Relaxed structures: LuTaN2

In LuTaN2, every N atom was replaced by P or As. Each began in the structure of LuTaN2, and the atoms and the lattice relaxed within its symmetry.

LuTaN2 (P63/mmc), relaxed in mBEEF (VASP):
{"group": "P6_3/mmc", "cell": {"a": 3.122, "c": 10.885}, "sites": [["Lu", "2a", 0, 0, 0], ["N", "4f", "1/3", "2/3", 0.6306], ["Ta", "2c", "1/3", "2/3", 0.25]]}

LuTaN2 (P63/mmc), relaxed in r2SCAN+rVV10 (our DFT code):
{"group": "P6_3/mmc", "cell": {"a": 3.123, "c": 10.853}, "sites": [["Lu", "2a", 0, 0, 0], ["N", "4f", "1/3", "2/3", 0.629], ["Ta", "2c", "1/3", "2/3", 0.25]]}

LuTaP2 (P63/mmc), relaxed in PBEsol (our DFT code):
{"group": "P6_3/mmc", "cell": {"a": 3.596, "c": 12.489}, "sites": [["Lu", "2a", 0, 0, 0], ["P", "4f", "1/3", "2/3", 0.6345], ["Ta", "2c", "1/3", "2/3", 0.25]]}

LuTaP2 (P63/mmc), relaxed in mBEEF (VASP):
{"group": "P6_3/mmc", "cell": {"a": 3.612, "c": 12.544}, "sites": [["Lu", "2a", 0, 0, 0], ["P", "4f", "1/3", "2/3", 0.6359], ["Ta", "2c", "1/3", "2/3", 0.25]]}

LuTaP2 (P63/mmc), relaxed in r2SCAN+rVV10 (our DFT code):
{"group": "P6_3/mmc", "cell": {"a": 3.615, "c": 12.566}, "sites": [["Lu", "2a", 0, 0, 0], ["P", "4f", "1/3", "2/3", 0.6346], ["Ta", "2c", "1/3", "2/3", 0.25]]}

LuTaP2 (P63/mmc), relaxed in HSE06 (our DFT code):
{"group": "P6_3/mmc", "cell": {"a": 3.617, "c": 12.647}, "sites": [["Lu", "2a", 0, 0, 0], ["P", "4f", "1/3", "2/3", 0.6355], ["Ta", "2c", "1/3", "2/3", 0.25]]}

LuTaP2 (P63/mmc), relaxed in HISS (our DFT code):
{"group": "P6_3/mmc", "cell": {"a": 3.605, "c": 12.619}, "sites": [["Lu", "2a", 0, 0, 0], ["P", "4f", "1/3", "2/3", 0.6355], ["Ta", "2c", "1/3", "2/3", 0.25]]}

LuTaAs2 (P63/mmc), relaxed in PBEsol (our DFT code):
{"group": "P6_3/mmc", "cell": {"a": 3.695, "c": 13.085}, "sites": [["As", "4f", "1/3", "2/3", 0.6332], ["Lu", "2a", 0, 0, 0], ["Ta", "2c", "1/3", "2/3", 0.25]]}

LuTaAs2 (P63/mmc), relaxed in mBEEF (VASP):
{"group": "P6_3/mmc", "cell": {"a": 3.692, "c": 13.106}, "sites": [["As", "4f", "1/3", "2/3", 0.6346], ["Lu", "2a", 0, 0, 0], ["Ta", "2c", "1/3", "2/3", 0.25]]}

LuTaAs2 (P63/mmc), relaxed in r2SCAN+rVV10 (our DFT code):
{"group": "P6_3/mmc", "cell": {"a": 3.714, "c": 13.125}, "sites": [["As", "4f", "1/3", "2/3", 0.633], ["Lu", "2a", 0, 0, 0], ["Ta", "2c", "1/3", "2/3", 0.25]]}

LuTaAs2 (P63/mmc), relaxed in HSE06 (our DFT code):
{"group": "P6_3/mmc", "cell": {"a": 3.719, "c": 13.216}, "sites": [["As", "4f", "1/3", "2/3", 0.6341], ["Lu", "2a", 0, 0, 0], ["Ta", "2c", "1/3", "2/3", 0.25]]}

LuTaAs2 (P63/mmc), relaxed in HISS (our DFT code):
{"group": "P6_3/mmc", "cell": {"a": 3.706, "c": 13.179}, "sites": [["As", "4f", "1/3", "2/3", 0.6341], ["Lu", "2a", 0, 0, 0], ["Ta", "2c", "1/3", "2/3", 0.25]]}

LuTaAs2 (P63/mmc), relaxed in optB88-vdW (SIESTA):
{"group": "P6_3/mmc", "cell": {"a": 3.743, "c": 13.288}, "sites": [["As", "4f", "1/3", "2/3", 0.6323], ["Lu", "2a", 0, 0, 0], ["Ta", "2c", "1/3", "2/3", 0.25]]}
